Relaxed structures: P31c Si3N4(10-10) on Fm-3m K2Se(110)

1 cell of Si3N4(10-10) on 1 of K2Se(110), with [0001] along [1-10]; the film is strained by −1.4% and −3.8% in the plane and +1.7% along its normal. The learned potential PET-MAD placed the film on the substrate, for up to three pairs of terminations. DFT then relaxed up to 6 Å on each side of the interface, with the rest of the substrate held and the rest of the film rigid, and the same atoms of each slab alone.

The interface (14 K, 48 N, 7 Se and 36 Si atoms), relaxed in r2SCAN+rVV10:
105
Lattice="5.3996 0 0 0 7.6361 0 0 0 51.2" pbc="T T F"
K 2.695 1.771 6.782
K 2.695 5.866 6.778
Se 5.392 7.634 6.919
Se 2.693 3.818 9.376
K 5.395 1.921 9.491
K 5.396 5.715 9.495
Se 0 0 12.143
K 2.7 1.909 12.143
K 2.7 5.727 12.143
K 0 1.909 14.842
Se 2.7 3.818 14.842
K 0 5.727 14.842
Se 0 0 17.542
K 2.7 1.909 17.542
K 2.7 5.727 17.542
K 0.004 5.633 20.11
K 5.397 1.967 20.227
Se 2.698 3.808 20.224
Se 0 7.601 22.667
K 2.709 5.697 22.874
K 2.573 2.296 23.547
Si 0.383 7.452 24.878
N 2.023 7.063 25.308
N 2.682 4.316 25.401
N 0.59 1.366 25.685
N 4.662 6.513 25.709
Si 3.057 5.836 25.87
N 3.318 1.866 26.066
Si 2.083 0.816 26.363
Si 4.813 1.739 26.849
Si 3.058 3.473 26.826
Si 4.814 6.533 27.447
N 4.674 3.29 27.54
N 3.313 5.739 27.647
N 2.073 0.436 28.044
N 4.815 0.489 28.043
N 1.922 3.179 28.147
N 0.689 5.663 28.065
Si 0.453 4.031 28.516
Si 2.097 6.455 28.593
Si 2.11 1.766 29.114
Si 4.816 0.761 29.722
N 0.775 1.654 30.174
N 3.451 1.688 30.166
N 0.184 4.237 30.233
N 2.039 6.352 30.31
N 4.7 6.942 30.634
Si 0.52 5.79 30.929
Si 0.516 2.919 31.293
Si 3.217 6.736 31.485
Si 3.219 1.972 31.85
N 1.999 3.124 32.143
N 2.874 0.43 32.518
N 4.712 2.581 32.462
N 0.757 5.473 32.617
N 3.466 5.477 32.642
Si 2.122 4.55 33.088
Si 4.828 5.568 33.67
Si 3.19 0.233 34.204
Si 4.822 2.664 34.184
N 4.685 7.064 34.488
N 0.747 1.835 34.833
N 3.446 1.837 34.763
N 2.129 4.271 34.796
N 4.829 4.269 34.8
N 1.986 7.066 35.11
Si 0.49 0.233 35.393
Si 2.121 2.666 35.411
Si 2.127 5.569 35.926
Si 4.819 4.551 36.507
N 0.762 5.48 36.953
N 3.455 5.471 36.981
N 0.172 0.432 37.077
N 2.012 2.581 37.134
N 4.7 3.124 37.452
Si 0.52 1.972 37.747
Si 0.516 6.737 38.11
Si 3.217 2.918 38.302
Si 3.219 5.79 38.668
N 1.999 6.942 38.96
N 2.874 4.248 39.336
N 4.712 6.399 39.279
N 3.471 1.648 39.405
N 0.753 1.686 39.426
Si 2.115 0.759 39.866
Si 4.804 1.769 40.464
Si 4.783 6.485 41.001
Si 3.154 4.041 41.059
N 4.625 3.188 41.397
N 2.121 0.497 41.549
N 3.375 5.679 41.516
N 4.774 0.464 41.561
N 0.594 5.769 41.935
N 1.966 3.316 42.024
Si 2.072 6.53 42.098
Si 2.115 1.776 42.713
Si 0.324 3.457 42.757
Si 4.844 0.868 43.243
N 0.661 1.891 43.533
Si 0.312 5.764 43.756
N 3.292 1.357 43.874
N 1.938 6.454 43.901
N 5.189 4.293 44.083
N 4.768 7.081 44.272
Si 3.143 7.408 44.443

The strained slab of P31c Si3N4(10-10) alone (48 N and 36 Si atoms), relaxed in r2SCAN+rVV10:
84
Lattice="5.3996 0 0 0 7.6361 0 0 0 33.6" pbc="T T F"
Si 0.455 7.386 7.167
N 2.073 7.065 7.307
N 2.51 4.28 7.483
N 0.597 1.336 7.72
N 4.649 6.431 7.673
Si 3.027 5.755 7.824
N 3.368 1.886 8.05
Si 2.155 0.855 8.341
Si 3.03 3.456 8.825
Si 4.82 1.769 8.876
Si 4.783 6.528 9.482
N 4.664 3.31 9.56
N 3.297 5.765 9.636
N 2.077 0.456 10.026
N 4.818 0.493 10.047
N 0.677 5.677 10.074
N 1.92 3.179 10.172
Si 0.455 4.038 10.523
Si 2.088 6.477 10.586
Si 2.106 1.767 11.122
Si 4.814 0.763 11.731
N 0.774 1.649 12.185
N 3.449 1.686 12.171
N 0.185 4.242 12.239
N 2.036 6.365 12.307
N 4.699 6.944 12.638
Si 0.519 5.792 12.933
Si 0.514 2.921 13.296
Si 3.216 6.738 13.488
Si 3.217 1.974 13.854
N 1.998 3.126 14.146
N 2.873 0.432 14.522
N 4.71 2.583 14.465
N 0.756 5.475 14.62
N 3.465 5.479 14.645
Si 2.12 4.552 15.091
Si 4.827 5.57 15.674
Si 3.189 0.235 16.207
Si 4.821 2.667 16.188
N 4.684 7.066 16.492
N 0.745 1.837 16.836
N 3.445 1.839 16.766
N 2.128 4.273 16.799
N 4.828 4.271 16.804
N 1.985 7.068 17.113
Si 0.488 0.235 17.396
Si 2.12 2.668 17.414
Si 2.126 5.571 17.93
Si 4.818 4.553 18.511
N 0.761 5.482 18.956
N 3.453 5.473 18.984
N 0.171 0.434 19.08
N 2.011 2.583 19.137
N 4.699 3.126 19.455
Si 0.519 1.974 19.75
Si 0.514 6.739 20.114
Si 3.216 2.92 20.306
Si 3.217 5.792 20.671
N 1.998 6.944 20.964
N 2.873 4.25 21.34
N 4.71 6.401 21.282
N 0.752 1.688 21.429
N 3.47 1.65 21.408
Si 2.114 0.761 21.87
Si 4.803 1.771 22.467
Si 4.782 6.487 23.004
Si 3.152 4.043 23.063
N 4.623 3.19 23.4
N 3.374 5.681 23.52
N 2.12 0.499 23.552
N 4.772 0.466 23.565
N 0.593 5.772 23.938
N 1.965 3.318 24.028
Si 2.071 6.532 24.101
Si 2.113 1.778 24.716
Si 0.323 3.46 24.76
Si 4.843 0.87 25.246
N 0.66 1.893 25.536
Si 0.311 5.766 25.76
N 3.291 1.359 25.878
N 1.937 6.456 25.905
N 5.188 4.295 26.087
N 4.767 7.083 26.276
Si 3.141 7.41 26.446

The interface (14 K, 48 N, 7 Se and 36 Si atoms), relaxed in r2SCAN+rVV10:
105
Lattice="5.3996 0 0 0 7.6361 0 0 0 51.84" pbc="T T F"
K 2.695 1.771 6.618
K 2.695 5.866 6.614
Se 5.392 7.634 6.756
Se 2.693 3.818 9.213
K 5.395 1.921 9.328
K 5.396 5.715 9.332
Se 0 0 11.979
K 2.7 1.909 11.979
K 2.7 5.727 11.979
K 0 1.909 14.679
Se 2.7 3.818 14.679
K 0 5.727 14.679
Se 0 0 17.379
K 2.7 1.909 17.379
K 2.7 5.727 17.379
Se 2.698 3.829 19.984
K 0.002 1.96 20.078
K 5.386 5.729 20.097
K 2.714 1.73 22.498
K 2.619 5.704 22.676
Se 5.221 7.591 22.837
N 1.187 2.296 24.534
N 2.139 7.245 24.834
Si 0.841 0.651 24.949
N 3.187 4.446 25.099
Si 2.201 3.116 25.485
Si 2.224 5.926 25.79
Si 4.519 4.778 26.386
N 0.654 5.593 26.583
N 0.19 0.673 26.686
N 3.434 5.934 26.998
N 1.944 2.823 27.113
N 4.584 3.336 27.322
Si 0.413 2.158 27.547
Si 0.385 6.949 27.789
Si 3.14 3.164 28.26
Si 3.134 6.098 28.629
N 1.836 7.174 28.791
N 4.662 6.696 29.136
N 0.619 1.854 29.248
N 2.809 4.519 29.235
N 3.346 1.893 29.375
Si 1.983 0.951 29.756
Si 4.741 1.977 30.357
Si 3.141 4.288 30.89
Si 4.774 6.719 30.871
N 4.636 3.483 31.175
N 3.397 5.892 31.449
N 2.08 0.69 31.482
N 4.781 0.688 31.487
N 0.698 5.889 31.52
N 1.938 3.484 31.796
Si 0.441 4.288 32.079
Si 2.072 6.72 32.097
Si 2.079 1.987 32.613
Si 4.771 0.969 33.194
N 0.714 1.898 33.639
N 3.406 1.889 33.668
N 0.124 4.486 33.764
N 1.963 6.636 33.82
N 4.651 7.178 34.139
Si 0.471 6.027 34.434
Si 0.467 3.156 34.797
Si 3.168 6.973 34.989
Si 3.17 2.209 35.354
N 1.951 3.361 35.647
N 2.825 0.667 36.023
N 4.663 2.818 35.966
N 0.709 5.71 36.121
N 3.417 5.713 36.146
Si 2.073 4.787 36.592
Si 4.779 5.805 37.174
Si 3.141 0.47 37.708
Si 4.774 2.901 37.688
N 4.636 7.301 37.992
N 0.698 2.071 38.337
N 3.397 2.074 38.267
N 2.08 4.508 38.3
N 4.781 4.506 38.304
N 1.938 7.302 38.614
Si 0.441 0.47 38.897
Si 2.072 2.902 38.915
Si 2.079 5.805 39.431
Si 4.719 4.767 40.019
N 0.685 5.699 40.415
N 3.376 5.708 40.508
N 0.113 0.694 40.561
N 1.968 2.858 40.65
N 4.555 3.343 40.952
Si 0.444 2.272 41.185
Si 0.466 6.97 41.529
Si 3.127 3.085 41.951
Si 3.159 6.025 42.196
N 1.911 7.169 42.438
N 4.693 6.624 42.699
N 0.703 2.16 42.836
N 2.961 4.494 42.998
N 3.355 1.746 43.158
Si 1.802 0.971 43.395
Si 4.886 2.017 44.068
Si 4.936 6.9 44.363
Si 3.764 4.519 44.563
N 0.506 0.599 44.672
N 4.639 3.271 45.1
N 3.888 6.04 45.242

The strained slab of P31c Si3N4(10-10) alone (48 N and 36 Si atoms), relaxed in r2SCAN+rVV10:
84
Lattice="5.3996 0 0 0 7.6361 0 0 0 34.56" pbc="T T F"
N 1.189 2.211 6.924
N 1.914 7.077 7.051
N 3.187 4.426 7.499
Si 1.067 0.698 7.605
Si 2.224 3.085 7.802
Si 2.174 5.838 8.101
Si 4.484 4.789 8.763
N 0.636 5.567 9.003
N 0.255 0.675 9.162
N 3.392 5.986 9.333
N 1.966 2.82 9.466
N 4.59 3.343 9.712
Si 0.441 2.206 9.974
Si 0.411 6.905 10.215
Si 3.146 3.156 10.635
Si 3.131 6.095 10.985
N 1.84 7.161 11.214
N 4.657 6.683 11.519
N 2.813 4.516 11.608
N 0.646 1.887 11.661
N 3.362 1.883 11.751
Si 1.996 0.954 12.151
Si 4.747 1.982 12.747
Si 3.137 4.29 13.276
Si 4.769 6.721 13.256
N 4.632 3.485 13.56
N 3.393 5.894 13.835
N 2.076 0.692 13.867
N 4.777 0.69 13.872
N 0.694 5.892 13.905
N 1.934 3.487 14.181
Si 0.437 4.29 14.464
Si 2.068 6.723 14.482
Si 2.075 1.99 14.998
Si 4.766 0.971 15.579
N 0.709 1.901 16.024
N 3.402 1.892 16.053
N 0.119 4.489 16.149
N 1.959 6.638 16.206
N 4.647 7.181 16.524
Si 0.467 6.029 16.819
Si 0.463 3.158 17.182
Si 3.164 6.975 17.374
Si 3.166 2.211 17.739
N 1.946 3.363 18.032
N 2.821 0.669 18.408
N 4.659 2.82 18.351
N 0.705 5.712 18.506
N 3.413 5.715 18.531
Si 2.069 4.789 18.977
Si 4.775 5.807 19.559
Si 3.137 0.472 20.093
Si 4.769 2.903 20.074
N 4.632 7.303 20.378
N 0.694 2.074 20.722
N 3.393 2.076 20.652
N 2.076 4.51 20.685
N 4.777 4.508 20.69
N 1.934 7.305 20.999
Si 0.437 0.472 21.282
Si 2.068 2.905 21.3
Si 2.075 5.808 21.816
Si 4.715 4.77 22.404
N 0.681 5.701 22.8
N 0.109 0.696 22.946
N 3.371 5.71 22.893
N 1.963 2.861 23.035
N 4.551 3.345 23.337
Si 0.439 2.275 23.57
Si 0.462 6.973 23.914
Si 3.123 3.087 24.336
Si 3.155 6.027 24.581
N 1.907 7.172 24.823
N 4.688 6.627 25.084
N 0.699 2.162 25.221
N 2.957 4.496 25.383
N 3.351 1.749 25.543
Si 1.798 0.973 25.78
Si 4.882 2.019 26.453
Si 4.931 6.902 26.748
Si 3.76 4.522 26.948
N 0.501 0.601 27.057
N 4.635 3.273 27.485
N 3.884 6.043 27.627
